Relaxed structures: Fddd RuGa2(111) on Pnma CaH2(011)

2 cells of RuGa2(111) on 1 of CaH2(011), with [01-1] along [100]; the film is strained by +2.3% and −2.7% in the plane and +0.5% along its normal. The learned potential PET-MAD placed the film on the substrate, for up to three pairs of terminations. DFT then relaxed up to 6 Å on each side of the interface, with the rest of the substrate held and the rest of the film rigid, and the same atoms of each slab alone.

The interface (24 Ca, 48 Ga, 48 H and 24 Ru atoms), relaxed in r2SCAN+rVV10:
144
Lattice="5.8846 0 0 0 7.6349 0 0 0 53.76" pbc="T T F"
H 5.413 2.23 6.659
H 3.401 6.04 6.663
H 2.017 0.599 7.141
H 0.926 4.416 7.138
Ca 4.273 0.44 7.391
Ca 4.554 4.259 7.391
Ca 1.358 2.46 8.155
Ca 1.585 6.278 8.155
H 3.586 2.398 8.284
H 5.243 6.22 8.283
H 0.002 0.917 9.204
H 2.94 4.734 9.197
H 3.139 0.016 9.557
H 5.687 3.834 9.551
H 2.047 2.345 10.325
H 0.897 6.162 10.324
Ca 4.296 2.132 10.456
Ca 4.53 5.95 10.457
Ca 1.392 0.461 11.309
Ca 1.551 4.279 11.31
H 5.027 0.241 11.479
H 3.801 4.057 11.478
H 0.158 2.591 12.222
H 2.784 6.408 12.222
H 3.101 1.701 12.688
H 5.726 5.518 12.688
H 0.845 0.217 13.466
H 2.097 4.034 13.466
Ca 4.352 3.793 13.592
Ca 4.475 7.61 13.592
Ca 1.41 2.143 14.457
Ca 1.533 5.96 14.457
H 5.04 1.901 14.583
H 3.787 5.719 14.583
H 2.784 0.417 15.361
H 0.158 4.235 15.361
H 3.101 3.345 15.827
H 5.726 7.162 15.827
H 0.845 1.861 16.604
H 2.097 5.678 16.604
Ca 4.475 1.619 16.731
Ca 4.352 5.437 16.731
Ca 1.41 3.787 17.595
Ca 1.533 7.604 17.595
H 5.04 3.545 17.721
H 3.787 7.363 17.721
H 2.784 2.061 18.499
H 0.158 5.879 18.499
H 5.726 1.171 18.965
H 3.101 4.989 18.965
H 2.061 7.315 19.742
H 0.896 3.53 19.755
Ca 4.339 7.084 19.841
Ca 4.498 3.295 19.857
Ca 1.508 1.581 20.718
H 3.75 1.409 20.78
H 5.064 5.209 20.845
Ca 1.412 5.47 20.803
H 2.844 3.743 21.706
H 0.058 7.492 21.7
H 5.752 2.834 21.956
H 3.235 6.734 21.97
Ca 4.317 1.127 22.86
H 2.128 1.268 22.941
Ca 4.476 5.098 22.967
H 0.737 5.305 23.017
Ca 1.625 3.286 23.676
H 2.597 5.292 24.021
H 0.137 1.579 24.121
H 4.237 3.043 24.105
Ca 1.222 7.227 24.303
H 4.786 7.165 24.689
Ga 5.328 2.407 25.453
Ga 2.8 5.17 25.721
Ga 2.828 1.235 26.216
Ga 5.741 4.95 26.242
Ru 4.441 7.002 26.38
Ru 1.52 3.243 26.703
Ga 0.56 0.901 27.587
Ru 1.547 6.255 27.608
Ru 4.457 2.426 27.686
Ga 3.579 4.735 28.009
Ga 3.387 0.159 28.699
Ga 0.468 4.063 28.833
Ga 2.404 2.457 29.134
Ga 5.474 6.441 29.127
Ga 5.399 1.729 29.973
Ga 2.439 5.602 30.059
Ru 1.451 0.228 30.382
Ru 4.378 4.032 30.374
Ru 1.403 3.327 31.263
Ru 4.345 7.144 31.263
Ga 3.341 1.785 31.582
Ga 0.399 5.602 31.582
Ga 0.345 1.044 32.492
Ga 3.287 4.862 32.492
Ga 5.304 3.386 32.835
Ga 2.361 7.203 32.835
Ga 2.301 2.65 33.744
Ga 5.244 6.467 33.744
Ru 4.241 1.107 34.059
Ru 1.299 4.925 34.059
Ru 1.265 0.377 34.975
Ru 4.207 4.194 34.975
Ga 0.261 2.652 35.295
Ga 3.203 6.469 35.295
Ga 3.149 1.912 36.204
Ga 0.207 5.729 36.204
Ga 5.166 0.436 36.548
Ga 2.224 4.253 36.548
Ga 5.106 3.517 37.456
Ga 2.163 7.334 37.456
Ru 1.161 1.975 37.772
Ru 4.104 5.792 37.772
Ru 4.069 1.244 38.688
Ru 1.127 5.062 38.688
Ga 3.065 3.519 39.007
Ga 0.123 7.337 39.007
Ga 0.069 2.779 39.916
Ga 3.011 6.596 39.916
Ga 2.086 1.303 40.26
Ga 5.028 5.12 40.26
Ga 4.968 0.567 41.169
Ga 2.026 4.384 41.169
Ru 3.966 2.842 41.484
Ru 1.023 6.659 41.484
Ru 0.982 2.106 42.361
Ru 3.925 5.923 42.361
Ga 2.931 0.568 42.726
Ga 5.874 4.386 42.726
Ga 2.88 3.602 43.628
Ga 5.822 7.419 43.628
Ga 4.915 2.129 44.02
Ga 1.972 5.947 44.02
Ga 1.77 1.439 44.821
Ga 4.712 5.257 44.821
Ru 0.86 3.739 45.072
Ru 3.802 7.556 45.072
Ru 3.835 2.934 46.119
Ru 0.892 6.752 46.119
Ga 5.495 1.186 46.635
Ga 2.553 5.003 46.635
Ga 2.538 0.875 47.132
Ga 5.481 4.692 47.132

The strained slab of Fddd RuGa2(111) alone (48 Ga and 24 Ru atoms), relaxed in r2SCAN+rVV10:
72
Lattice="5.8846 0 0 0 7.6349 0 0 0 34.56" pbc="T T F"
Ga 5.794 1.426 6.529
Ga 2.852 5.243 6.529
Ga 2.813 1.12 7.018
Ga 5.756 4.938 7.017
Ru 1.549 3.205 7.548
Ru 4.491 7.023 7.548
Ru 4.499 2.418 8.537
Ru 1.557 6.235 8.537
Ga 0.678 0.908 8.838
Ga 3.621 4.726 8.838
Ga 3.377 0.221 9.638
Ga 0.434 4.038 9.637
Ga 2.481 2.572 10.035
Ga 5.424 6.389 10.035
Ga 5.365 1.785 10.921
Ga 2.422 5.602 10.921
Ru 1.433 0.251 11.279
Ru 4.375 4.068 11.279
Ru 1.389 3.354 12.167
Ru 4.331 7.171 12.167
Ga 3.327 1.811 12.487
Ga 0.385 5.629 12.487
Ga 0.331 1.071 13.396
Ga 3.273 4.888 13.396
Ga 5.29 3.412 13.74
Ga 2.347 7.23 13.74
Ga 2.287 2.676 14.649
Ga 5.23 6.494 14.649
Ru 4.227 1.134 14.964
Ru 1.285 4.951 14.964
Ru 1.251 0.404 15.88
Ru 4.193 4.221 15.88
Ga 0.247 2.679 16.2
Ga 3.189 6.496 16.2
Ga 3.135 1.938 17.109
Ga 0.193 5.756 17.109
Ga 5.152 0.462 17.452
Ga 2.209 4.28 17.452
Ga 5.092 3.544 18.361
Ga 2.149 7.361 18.361
Ru 1.147 2.001 18.677
Ru 4.09 5.819 18.677
Ru 4.056 1.271 19.592
Ru 1.113 5.088 19.592
Ga 3.051 3.546 19.912
Ga 0.109 7.363 19.912
Ga 0.055 2.806 20.821
Ga 2.998 6.623 20.821
Ga 2.072 1.33 21.165
Ga 5.014 5.147 21.165
Ga 4.954 0.593 22.073
Ga 2.011 4.411 22.073
Ru 3.952 2.869 22.389
Ru 1.009 6.686 22.389
Ru 0.968 2.132 23.265
Ru 3.911 5.95 23.265
Ga 2.917 0.595 23.631
Ga 5.86 4.412 23.631
Ga 2.866 3.629 24.532
Ga 5.808 7.446 24.532
Ga 4.901 2.156 24.924
Ga 1.958 5.973 24.924
Ga 1.756 1.466 25.725
Ga 4.698 5.283 25.725
Ru 0.846 3.766 25.976
Ru 3.788 7.583 25.976
Ru 3.821 2.961 27.024
Ru 0.878 6.778 27.024
Ga 5.481 1.212 27.539
Ga 2.539 5.03 27.539
Ga 2.524 0.901 28.036
Ga 5.467 4.719 28.036
